Relaxed structures from a DFT study of gaseous HfCp2; name: bis(cyclopentadienyl)hafnium

They can include metastable forms and fragments. An ion may have rearranged or come apart. Learned potentials proposed many of the starting structures.

The neutral form of HfCp2 (10 C, 10 H and 1 Hf atoms, triplet), relaxed in ωB97X-D3(BJ):
21
pbc="F F F"
Hf -0.021 -0.445 -0.028
C 2 0.889 -0.184
C 2.406 -0.41 -0.608
C 2.305 -1.28 0.504
C 1.848 -0.539 1.621
C 1.653 0.809 1.2
H 2.005 1.793 -0.794
H 2.751 -0.682 -1.605
H 2.529 -2.348 0.498
H 1.693 -0.927 2.627
H 1.348 1.641 1.835
C -1.569 1.12 -1.052
C -1.918 1.02 0.329
C -2.439 -0.288 0.554
C -2.403 -0.986 -0.678
C -1.873 -0.127 -1.671
H -1.186 2.008 -1.556
H -1.855 1.819 1.068
H -2.817 -0.677 1.499
H -2.716 -2.019 -0.833
H -1.741 -0.371 -2.725

The cation of HfCp2 (10 C, 10 H and 1 Hf atoms, charge +1, doublet), relaxed in ωB97X-D3(BJ):
21
pbc="F F F"
Hf 0.549 0.125 0.346
C -1.531 -0.752 1.298
C -1.816 0.472 0.623
C -1.141 1.529 1.3
C -0.426 0.941 2.394
C -0.683 -0.46 2.393
H -1.91 -1.739 1.03
H -2.469 0.585 -0.242
H -1.216 2.592 1.072
H 0.162 1.483 3.138
H -0.296 -1.186 3.111
C -0.069 -0.712 -1.803
C 0.445 0.599 -2.041
C 1.826 0.586 -1.716
C 2.167 -0.718 -1.267
C 0.996 -1.535 -1.324
H -1.089 -1.042 -2
H -0.112 1.45 -2.434
H 2.506 1.436 -1.795
H 3.163 -1.05 -0.966
H 0.943 -2.604 -1.117

The anion of HfCp2 (10 C, 10 H and 1 Hf atoms, charge -1, quartet), relaxed in ωB97X-D3(BJ):
21
pbc="F F F"
Hf -0.021 -0.62 -0.067
C 1.88 0.897 -0.204
C 2.387 -0.372 -0.617
C 2.325 -1.249 0.505
C 1.798 -0.528 1.616
C 1.517 0.801 1.176
H 1.807 1.79 -0.826
H 2.764 -0.623 -1.608
H 2.623 -2.297 0.511
H 1.652 -0.917 2.624
H 1.115 1.607 1.79
C -1.452 1.098 -1.032
C -1.787 1.001 0.354
C -2.391 -0.273 0.576
C -2.417 -0.962 -0.673
C -1.849 -0.116 -1.669
H -0.995 1.958 -1.523
H -1.632 1.775 1.107
H -2.774 -0.649 1.524
H -2.8 -1.969 -0.836
H -1.747 -0.351 -2.728
